Relaxed crystal structures

CsTi2Cl7 (P21/m), relaxed in r2SCAN+rVV10:
{"group": "P2_1/m", "cell": {"a": 6.267, "b": 11.574, "c": 7.189, "beta": 91.14}, "sites": [["Cs", "2e", 0.062, 0.25, 0.3673], ["Ti", "4f", 0.4077, 0.1103, 0.8596], ["Cl", "2e", 0.109, 0.25, 0.8683], ["Cl", "2e", 0.5632, 0.25, 0.6411], ["Cl", "2e", 0.5573, 0.25, 0.095], ["Cl", "4f", 0.2534, 0.0034, 0.6305], ["Cl", "4f", 0.2627, 0.501, 0.1147]]}

CsRh2As2 (I4/mmm), relaxed in PBEsol:
{"group": "I4/mmm", "cell": {"a": 3.982, "c": 14.561}, "sites": [["Cs", "2a", 0, 0, 0], ["Rh", "4d", 0, 0.5, 0.25], ["As", "4e", 0, 0, 0.344]]}

CsYRh2Te6 (P-31m), relaxed in r2SCAN+rVV10:
{"group": "P-31m", "cell": {"a": 6.615, "c": 9.249}, "sites": [["Cs", "1b", 0, 0, 0.5], ["Y", "1a", 0, 0, 0], ["Rh", "2c", "1/3", "2/3", 0], ["Te", "6k", 0.381, 0, 0.1829]]}

CsTc3Te6 (P-1), relaxed in r2SCAN+rVV10:
{"group": "P-1", "cell": {"a": 6.304, "b": 10.998, "c": 9.421, "alpha": 89.77, "beta": 88, "gamma": 90.14}, "sites": [["Cs", "2i", 0.3626, 0.2396, 0.5076], ["Tc", "2i", 0.1892, 0.28, 0.0046], ["Tc", "2i", 0.193, 0.5593, 0.007], ["Tc", "2i", 0.1921, 0.913, 0.0048], ["Te", "2i", 0.088, 0.089, 0.1875], ["Te", "2i", 0.0479, 0.419, 0.2132], ["Te", "2i", 0.0866, 0.7423, 0.1915], ["Te", "2i", 0.5804, 0.2595, 0.1364], ["Te", "2i", 0.5582, 0.5761, 0.1585], ["Te", "2i", 0.5873, 0.91, 0.1362]]}

Cs2Rh3Nb3Te12 (Pm), relaxed in r2SCAN+rVV10:
{"group": "Pm", "cell": {"a": 6.463, "b": 11.347, "c": 9.338, "beta": 89.11}, "sites": [["Cs", "1a", 0.35, 0, 0.5], ["Cs", "1b", 0.6274, 0.5, 0.4853], ["Nb", "1a", 0.1726, 0, 0.0027], ["Nb", "2c", 0.1722, 0.3121, 0.0052], ["Rh", "1b", 0.7665, 0.5, 0.9961], ["Rh", "2c", 0.7708, 0.1653, 0.9886], ["Te", "1b", 0.0754, 0.5, 0.1926], ["Te", "2c", 0.0355, 0.162, 0.2103], ["Te", "1a", 0.5713, 0, 0.1341], ["Te", "2c", 0.5727, 0.3289, 0.1377], ["Te", "1a", 0.8987, 0, 0.7939], ["Te", "2c", 0.8962, 0.3334, 0.8001], ["Te", "1b", 0.3964, 0.5, 0.859], ["Te", "2c", 0.4185, 0.1662, 0.8385]]}

Cs2Rh3Nb3Te12 (P1), no spin, relaxed in r2SCAN+rVV10:
{"group": "P1", "cell": {"a": 6.531, "b": 11.153, "c": 9.562, "alpha": 90.77, "beta": 89.31, "gamma": 88.22}, "sites": [["Cs", "1a", 0.355, 0.24, 0.505], ["Cs", "1a", 0.6529, 0.7589, 0.4876], ["Rh", "1a", 0.2626, 0.2836, 0.0065], ["Rh", "1a", 0.8073, 0.7342, 0.991], ["Nb", "1a", 0.2204, 0.5784, 0.0045], ["Nb", "1a", 0.8502, 0.4397, 0.9926], ["Nb", "1a", 0.2009, 0.9052, 0.0008], ["Rh", "1a", 0.7903, 0.0744, 0.9883], ["Te", "1a", 0.1031, 0.107, 0.1609], ["Te", "1a", 0.9151, 0.9052, 0.8043], ["Te", "1a", 0.1142, 0.4272, 0.2126], ["Te", "1a", 0.9625, 0.5867, 0.7822], ["Te", "1a", 0.0781, 0.7566, 0.2014], ["Te", "1a", 0.9568, 0.2419, 0.8279], ["Te", "1a", 0.6208, 0.2562, 0.1402], ["Te", "1a", 0.4533, 0.7483, 0.8467], ["Te", "1a", 0.5949, 0.5876, 0.1591], ["Te", "1a", 0.471, 0.427, 0.8362], ["Te", "1a", 0.6001, 0.9108, 0.1343], ["Te", "1a", 0.4309, 0.0944, 0.8605]]}

Cs2Rh3Nb3Te12 (P1), relaxed in r2SCAN+rVV10:
{"group": "P1", "cell": {"a": 6.531, "b": 11.153, "c": 9.562, "alpha": 90.76, "beta": 89.29, "gamma": 88.22}, "sites": [["Cs", "1a", 0.355, 0.24, 0.505], ["Cs", "1a", 0.6528, 0.759, 0.4876], ["Rh", "1a", 0.2629, 0.2834, 0.0065], ["Rh", "1a", 0.8076, 0.734, 0.991], ["Nb", "1a", 0.2207, 0.5782, 0.0045], ["Nb", "1a", 0.8505, 0.4396, 0.9925], ["Nb", "1a", 0.2011, 0.9051, 0.0008], ["Rh", "1a", 0.7906, 0.0742, 0.9883], ["Te", "1a", 0.1033, 0.1069, 0.1609], ["Te", "1a", 0.9155, 0.9051, 0.8043], ["Te", "1a", 0.1144, 0.427, 0.2126], ["Te", "1a", 0.9629, 0.5866, 0.7822], ["Te", "1a", 0.0784, 0.7564, 0.2014], ["Te", "1a", 0.9571, 0.2417, 0.8279], ["Te", "1a", 0.621, 0.256, 0.1402], ["Te", "1a", 0.4536, 0.7481, 0.8468], ["Te", "1a", 0.5951, 0.5875, 0.1591], ["Te", "1a", 0.4713, 0.4269, 0.8362], ["Te", "1a", 0.6003, 0.9107, 0.1343], ["Te", "1a", 0.4312, 0.0942, 0.8605]]}

CsRhMo2Te6 (P-1), relaxed in r2SCAN+rVV10:
{"group": "P-1", "cell": {"a": 6.42, "b": 10.977, "c": 10.497, "alpha": 107.17, "beta": 107.91, "gamma": 91.42}, "sites": [["Cs", "2i", 0.9353, 0.2368, 0.4761], ["Mo", "2i", 0.1747, 0.2757, 1.0016], ["Mo", "2i", 0.1905, 0.5705, 0.0106], ["Rh", "2i", 0.2432, 0.9, 0.0075], ["Te", "2i", 0.1681, 0.125, 0.1639], ["Te", "2i", 0.1746, 0.477, 0.219], ["Te", "2i", 0.208, 0.8022, 0.2043], ["Te", "2i", 0.6365, 0.3087, 0.1451], ["Te", "2i", 0.6515, 0.6257, 0.1614], ["Te", "2i", 0.6768, 0.9526, 0.1404]]}

Cs2Rh3Nb3Te12 (P1), relaxed in r2SCAN+rVV10:
{"group": "P1", "cell": {"a": 6.536, "b": 11.146, "c": 10.431, "alpha": 69.52, "beta": 101.34, "gamma": 88.05}, "sites": [["Cs", "1a", 0.435, 0.755, 0.495], ["Cs", "1a", 0.9149, 0.2285, 0.5005], ["Rh", "1a", 0.2776, 0.2572, 0.0132], ["Rh", "1a", 0.812, 0.7136, 0.9953], ["Nb", "1a", 0.2384, 0.5524, 0.013], ["Nb", "1a", 0.8622, 0.4175, 1.0084], ["Nb", "1a", 0.2097, 0.8818, 0.0025], ["Rh", "1a", 0.7926, 0.0557, 0.9911], ["Te", "1a", 0.1655, 0.03, 0.1618], ["Te", "1a", 0.8488, 0.9464, 0.8081], ["Te", "1a", 0.2189, 0.3273, 0.223], ["Te", "1a", 0.9031, 0.633, 0.7928], ["Te", "1a", 0.1513, 0.6638, 0.2041], ["Te", "1a", 0.9062, 0.2809, 0.8386], ["Te", "1a", 0.6807, 0.1794, 0.1501], ["Te", "1a", 0.4082, 0.7796, 0.8462], ["Te", "1a", 0.6642, 0.5144, 0.1718], ["Te", "1a", 0.4297, 0.4576, 0.8451], ["Te", "1a", 0.6556, 0.8406, 0.1398], ["Te", "1a", 0.3871, 0.1223, 0.8605]]}

Cs2Rh3Nb3Te12 (P1), relaxed in r2SCAN+rVV10:
{"group": "P1", "cell": {"a": 6.532, "b": 11.137, "c": 9.97, "alpha": 69.94, "beta": 90.16, "gamma": 88.05}, "sites": [["Cs", "1a", 0.37, 0.755, 0.5], ["Cs", "1a", 0.6672, 0.2602, 0.5101], ["Rh", "1a", 0.2517, 0.2763, 0.0208], ["Rh", "1a", 0.7949, 0.7347, 0.9964], ["Nb", "1a", 0.2102, 0.5739, 0.0131], ["Nb", "1a", 0.8383, 0.4372, 1.0104], ["Nb", "1a", 0.1898, 0.9013, 0.0099], ["Rh", "1a", 0.7791, 0.0755, 0.9948], ["Te", "1a", 0.0958, 0.0504, 0.1752], ["Te", "1a", 0.899, 0.9644, 0.8068], ["Te", "1a", 0.1225, 0.3542, 0.2315], ["Te", "1a", 0.936, 0.6493, 0.7885], ["Te", "1a", 0.0659, 0.6871, 0.2123], ["Te", "1a", 0.9418, 0.2966, 0.8381], ["Te", "1a", 0.6147, 0.2018, 0.1565], ["Te", "1a", 0.4364, 0.7986, 0.848], ["Te", "1a", 0.5874, 0.5401, 0.1741], ["Te", "1a", 0.4563, 0.4711, 0.8472], ["Te", "1a", 0.5965, 0.8647, 0.1418], ["Te", "1a", 0.4092, 0.1375, 0.8677]]}
